CoNi2Cu3Sn6 (R-3)

CoNi2Cu3Sn6 was modelled from NiCuSn2 (P-3m1; itself a constructed crystal) by replacing 33.3% of the Ni by Co in an ordered pattern.

r2SCAN: meta-GGA DFT, gave the structure
HSE06: hybrid DFT, relaxed for itself
PBEsol: plane-wave DFT, relaxed for itself
MACE-MPA-0: machine-learned potential, relaxed for itself

Computing times, on virtual CPUs of a shared Intel Xeon server
Method | k-points | One run
r2SCAN | 6×6×6 | 3.5 min on 1 CPU
PBEsol | 6×6×6 | 1.8 min on 1 CPU
r2SCAN+rVV10 | 6×6×6 | 1.9 min on 1 CPU
HISS | 6×6×6 | 86 s on 12 CPUs
HSE06 | 6×6×6 | 93 s on 12 CPUs
MACE-MPA-0 | n/a | under 1 s on 1 CPU
One run is the wall time to compute the 12-atom cell from scratch, at fixed geometry with those k-points, plus any analysis of its bands, orbitals and charges, which differs between methods.

The properties listed below are for a state with no moment on Co or Ni. HSE06 tends to make a metal's bands too wide and its moments too large, so a GGA is often nearer to measurement. The density of states is a broadened average over interpolated bands, and can be 20% or more from the value at the Fermi level itself.

Trigonal, R-3 (No. 148, hexagonal axes), with a = 6.960 Å, c = 15.152 Å
Co 3a (0, 0, 0)
Ni 6c (0, 0, 0.3338)
Cu 6c (0, 0, 0.1676), 3b (0, 0, 1/2)
Sn 18f (0.3299, 0.0002, 0.0771)

Property | r2SCAN | HSE06 | PBEsol | MACE-MPA-0
Formation energy (eV/atom) | −0.048 | −0.055 | −0.153 | −0.107
Volume per atom (Å³) | 17.66 | 17.72 | 17.37 | 18.26
Bulk modulus (GPa) | n/a | n/a | 113 | 88
Density of states within 0.4 eV of E_F (states/eV per atom) | 0.48 | 0.37 | 0.50 | n/a
Shear modulus (GPa) | n/a | n/a | 46 | 36
Debye temperature from elasticity (K) | n/a | n/a | 298 | 266

It has no band gap in r2SCAN. It has none in HISS or HSE06 either.

At 0 K, r2SCAN finds no imaginary vibration at the zone centre.